Relaxed crystal structures

LiCaCu3Ru3O12 (R-3), relaxed in r2SCAN+U:
{"group": "R-3", "cell": {"a": 10.51, "c": 6.399}, "sites": [["Ca", "3a", 0, 0, 0], ["Li", "3b", 0, 0, 0.5], ["Cu", "9e", 0.5, 0, 0], ["Ru", "9d", 0.5, 0, 0.5], ["O", "18f", 0.1717, 0.154, 0.3155], ["O", "18f", 0.0435, 0.2591, 0.089]]}

LiCaCu3Os3O12 (R-3), relaxed in r2SCAN+U:
{"group": "R-3", "cell": {"a": 10.555, "c": 6.461}, "sites": [["Ca", "3a", 0, 0, 0], ["Li", "3b", 0, 0, 0.5], ["Cu", "9e", 0.5, 0, 0], ["Os", "9d", 0.5, 0, 0.5], ["O", "18f", 0.1727, 0.1527, 0.3155], ["O", "18f", 0.0433, 0.2584, 0.0874]]}

CaCu3SnTc3O12 (R-3), relaxed in r2SCAN+U:
{"group": "R-3", "cell": {"a": 10.666, "c": 6.541}, "sites": [["Ca", "3a", 0, 0, 0], ["Sn", "3b", 0, 0, 0.5], ["Cu", "9e", 0.5, 0, 0], ["Tc", "9d", 0.5, 0, 0.5], ["O", "18f", 0.161, 0.1477, 0.3158], ["O", "18f", 0.0429, 0.263, 0.0856]]}

CaCu3MnTc3O12 (R-3), relaxed in r2SCAN+U:
{"group": "R-3", "cell": {"a": 10.515, "c": 6.438}, "sites": [["Ca", "3a", 0, 0, 0], ["Mn", "3b", 0, 0, 0.5], ["Cu", "9e", 0.5, 0, 0], ["Tc", "9d", 0.5, 0, 0.5], ["O", "18f", 0.1563, 0.1413, 0.3222], ["O", "18f", 0.0429, 0.2634, 0.0853]]}

CaCu2AuTc4O12 (Immm), relaxed in r2SCAN+U:
{"group": "Immm", "cell": {"a": 7.601, "b": 7.531, "c": 7.581}, "sites": [["Ca", "2a", 0, 0, 0], ["Cu", "2b", 0, 0.5, 0.5], ["Cu", "2d", 0.5, 0, 0.5], ["Au", "2c", 0.5, 0.5, 0], ["Tc", "8k", 0.25, 0.25, 0.25], ["O", "8l", 0, 0.1844, 0.2921], ["O", "8m", 0.3048, 0, 0.1765], ["O", "8n", 0.1758, 0.3023, 0]]}

LaCu3AlReTc2O12 (P-1), relaxed in r2SCAN+U:
{"group": "P-1", "cell": {"a": 6.488, "b": 6.486, "c": 6.47, "alpha": 109.31, "beta": 109.42, "gamma": 109.64}, "sites": [["La", "1a", 0, 0, 0], ["Al", "1h", 0.5, 0.5, 0.5], ["Cu", "1e", 0.5, 0.5, 0], ["Cu", "1f", 0.5, 0, 0.5], ["Cu", "1g", 0, 0.5, 0.5], ["Re", "1b", 0, 0, 0.5], ["Tc", "1c", 0, 0.5, 0], ["Tc", "1d", 0.5, 0, 0], ["O", "2i", 0.48, 0.3083, 0.1859], ["O", "2i", 0.1833, 0.4794, 0.307], ["O", "2i", 0.3042, 0.1838, 0.4806], ["O", "2i", 0.1282, 0.3028, 0.8227], ["O", "2i", 0.8213, 0.124, 0.3085], ["O", "2i", 0.3031, 0.8204, 0.1268]]}

Cu3MgGeTc3O12 (R3), relaxed in r2SCAN+U:
{"group": "R3", "cell": {"a": 10.444, "c": 6.499}, "sites": [["Cu", "9b", 0.003, 0.5007, 0], ["Mg", "3a", 0, 0, 0.0948], ["Ge", "3a", 0, 0, 0.5167], ["Tc", "9b", 0.0052, 0.5035, 0.5009], ["O", "9b", 0.0136, 0.1577, 0.6675], ["O", "9b", 0.0418, 0.2571, 0.0835], ["O", "9b", 0.1113, 0.7113, 0.5821], ["O", "9b", 0.1515, 0.1363, 0.3236]]}
